Relaxed surfaces of Sc4As3S (Cmmm)

Miller indices refer to the conventional cell with roughly a = 7.7 Å, b = 10.8 Å, c = 3.8 Å. A slab's termination, or an adsorbate's site, needn't be the most stable one. Unless it was free, the lattice is the bulk crystal's, which may come from another functional.

A (010) slab (9 As, 3 S and 12 Sc atoms), relaxed in r2SCAN+rVV10 with the first 8 atoms held:
24
Lattice="3.8147 0 0 0 7.6379 0 0 0 28.3841" pbc="T T F"
Sc 1.907 0 12.848
As 0 1.909 12.845
Sc 1.907 3.819 12.842
As 0 5.728 12.845
S 1.907 0 15.542
Sc 0 1.911 15.542
As 1.907 3.819 15.542
Sc 0 5.727 15.542
As 0 1.924 7.356
As 0 5.714 7.356
Sc 1.907 0 7.55
Sc 1.907 3.819 7.601
Sc 0 1.906 10.138
Sc 0 5.732 10.138
As 1.907 0 10.166
S 1.907 3.819 10.163
Sc 1.907 0 18.233
As 0 1.905 18.225
Sc 1.907 3.819 18.233
As 0 5.733 18.225
Sc 0 1.892 20.803
Sc 0 5.746 20.803
S 1.907 3.819 20.973
As 1.907 0 21.108
